Relaxed surfaces of Zr2Si (I4/mcm)

Miller indices refer to the conventional cell with roughly a = 6.6 Å, c = 5.3 Å. A slab's termination, or an adsorbate's site, needn't be the most stable one. Unless it was free, the lattice is the bulk crystal's, which may come from another functional.

A (101) slab (8 Si and 16 Zr atoms), relaxed in r2SCAN:
24
Lattice="5.3837 0 0 1.3034 5.2235 0 0 0 30.2497" pbc="T T F"
Zr 4.658 4.925 7.639
Si 0.658 0.472 7.87
Zr 2.011 2.921 8.34
Zr 4.644 2.321 9.532
Si 6.085 4.732 9.957
Zr 2.095 0.276 10.316
Zr 2.046 2.931 11.64
Si 4.745 3.692 12.025
Zr 4.836 0.894 12.408
Zr 2.023 0.255 13.708
Si 3.428 2.678 14.092
Zr 6.121 3.456 14.477
Zr 4.817 0.882 15.773
Si 2.125 1.66 16.157
Zr 3.531 4.083 16.542
Zr 6.101 3.444 17.841
Si 0.809 0.646 18.225
Zr 3.508 1.407 18.61
Zr 3.458 4.062 19.934
Si 6.156 4.829 20.292
Zr 0.909 2.017 20.718
Zr 3.542 1.417 21.91
Si 4.896 3.866 22.38
Zr 2.199 4.637 22.611

A (110) slab (6 Si and 12 Zr atoms), relaxed in r2SCAN with the first 6 atoms held:
18
Lattice="5.298 0 0 2.649 4.6869 0 0 0 27.5837" pbc="T T F"
Zr 2.649 2.343 12.187
Si 1.325 0 13.053
Si 3.974 0 13.053
Zr 5.298 2.343 13.92
Zr 2.649 0.867 15.397
Zr 2.649 3.82 15.397
Zr 5.298 2.343 7.673
Si 1.325 0 8.384
Si 3.974 0 8.384
Zr 2.649 2.343 9.204
Zr 5.298 0.862 10.698
Zr 5.298 3.825 10.698
Zr 5.298 2.343 16.912
Si 1.325 0 17.729
Si 3.974 0 17.729
Zr 2.649 2.343 18.725
Zr 5.298 0.873 19.959
Zr 5.298 3.813 19.959

A (211) slab (10 Si and 20 Zr atoms), relaxed in r2SCAN:
30
Lattice="5.3837 0 0 1.4734 8.3565 0 0 0 26.6409" pbc="T T F"
Si 2.236 7.381 7.563
Zr 4.805 3.603 7.886
Zr 2.071 1.497 8.107
Zr 4.855 6.944 8.217
Zr 2.06 4.793 8.594
Si 4.782 0.914 8.73
Si 3.424 2.871 10.12
Zr 2.236 7.404 10.352
Zr 4.836 5.257 10.656
Zr 0.734 2.39 10.774
Zr 3.342 0.242 11.109
Si 2.143 4.768 11.392
Si 6.197 6.688 12.685
Zr 3.533 2.859 12.928
Zr 0.747 0.716 13.24
Zr 3.503 6.202 13.401
Zr 0.717 4.058 13.713
Si 3.437 0.23 13.956
Si 2.107 2.15 15.249
Zr 6.292 6.676 15.531
Zr 3.516 4.527 15.867
Zr 4.798 1.661 15.984
Zr 3.488 7.871 16.289
Si 0.826 4.047 16.521
Si 4.852 6.003 17.911
Zr 2.19 2.125 18.047
Zr 6.252 8.33 18.424
Zr 2.179 5.421 18.534
Zr 4.829 3.315 18.755
Si 3.488 7.894 19.078

A (112) slab (10 Si and 20 Zr atoms), relaxed in r2SCAN:
30
Lattice="5.3837 0 0 0 9.3737 0 0 0 25.678" pbc="T T F"
Zr 1.982 2.343 7.714
Si 0.656 0.022 8.193
Si 0.656 4.665 8.193
Zr 3.361 5.442 8.298
Zr 3.361 8.619 8.298
Zr 4.645 2.343 9.017
Zr 0.739 7.03 9.653
Zr 2.071 0.861 10.53
Zr 2.071 3.826 10.53
Si 4.763 4.695 10.551
Si 4.763 9.366 10.551
Zr 3.324 7.03 11.201
Zr 4.828 2.343 12.115
Si 3.429 4.706 12.839
Zr 0.737 5.578 12.839
Zr 0.737 8.482 12.839
Si 3.429 9.355 12.839
Zr 2.029 2.343 13.563
Zr 3.533 7.03 14.477
Zr 4.786 0.861 15.148
Zr 4.786 3.826 15.148
Si 2.094 4.695 15.127
Si 2.094 9.366 15.127
Zr 0.734 7.03 16.025
Zr 2.212 2.343 16.661
Zr 3.496 5.442 17.38
Zr 3.496 8.619 17.38
Si 0.818 0.022 17.485
Si 0.818 4.665 17.485
Zr 4.875 2.343 17.964

A (312) slab (14 Si and 28 Zr atoms), relaxed in r2SCAN:
42
Lattice="5.3837 0 0 0.1699 13.1514 0 0 0 26.506" pbc="T T F"
Si 0.903 12.291 7.574
Zr 0.718 9.627 8.137
Zr 3.543 11.813 8.175
Zr 2.066 1.453 8.602
Zr 4.807 3.572 8.779
Si 4.787 0.785 9.118
Si 2.122 7.39 9.104
Zr 2.049 4.597 9.698
Zr 4.822 6.793 9.752
Zr 3.554 9.621 10.155
Zr 0.966 11.767 10.301
Si 3.423 2.421 10.836
Si 0.856 8.982 10.771
Zr 3.515 12.813 11.303
Zr 0.738 1.827 11.397
Zr 4.827 4.657 11.803
Zr 2.229 6.808 11.903
Si 2.138 4.036 12.448
Si 4.905 10.614 12.431
Zr 4.81 7.839 12.902
Zr 2.206 10.002 13.026
Zr 0.91 12.855 13.48
Zr 3.521 1.866 13.604
Si 0.809 5.669 14.058
Si 3.595 12.243 14.075
Zr 0.718 2.898 14.603
Zr 3.503 5.048 14.703
Zr 2.209 7.878 15.109
Zr 4.985 10.043 15.203
Si 2.091 0.723 15.735
Si 4.907 7.284 15.67
Zr 2.151 11.09 16.205
Zr 4.777 0.084 16.351
Zr 3.509 2.912 16.754
Zr 0.897 5.109 16.808
Si 0.825 2.315 17.402
Si 3.544 8.92 17.388
Zr 3.524 6.133 17.727
Zr 0.881 8.253 17.904
Zr 4.958 11.044 18.331
Zr 2.229 0.078 18.369
Si 2.214 10.566 18.932

A (321) slab (12 Si and 24 Zr atoms), relaxed in r2SCAN with the first 15 atoms held:
36
Lattice="5.3837 0 0 -1.1335 12.4469 0 0 0 25.26" pbc="T T F"
Zr 2.04 2.507 10.747
Si 3.429 4.969 10.813
Zr 0.924 11.588 10.974
Zr 4.629 0.487 11.521
Si 2.125 7.106 11.681
Zr 3.513 9.569 11.747
Zr -0.567 6.78 12.484
Si 0.822 9.242 12.55
Zr 4.835 3.414 12.71
Zr 2.022 4.76 13.258
Si -0.482 11.379 13.418
Zr 2.04 1.394 13.484
Zr 2.21 11.052 14.221
Si 4.732 1.068 14.286
Zr 2.228 7.687 14.447
Zr 0.7 3.059 7.723
Zr 3.307 4.269 8.17
Zr 3.371 1.132 8.284
Si 0.937 11.019 8.252
Si 0.687 0.643 9.041
Zr 3.55 10.71 9.006
Zr 3.542 7.337 9.338
Zr 0.776 8.701 9.808
Zr 0.734 5.329 9.926
Si 4.727 2.844 10.022
Zr -0.615 9.027 14.958
Si 3.448 3.207 15.168
Zr 4.822 5.67 15.285
Zr 0.766 2.795 15.942
Si 2.126 5.325 16.017
Zr -0.418 11.96 16.139
Zr 3.358 0.796 16.602
Si 0.757 7.547 16.892
Zr 2.161 9.913 16.945
Zr 3.463 7.258 17.546
Si -0.582 9.651 17.67
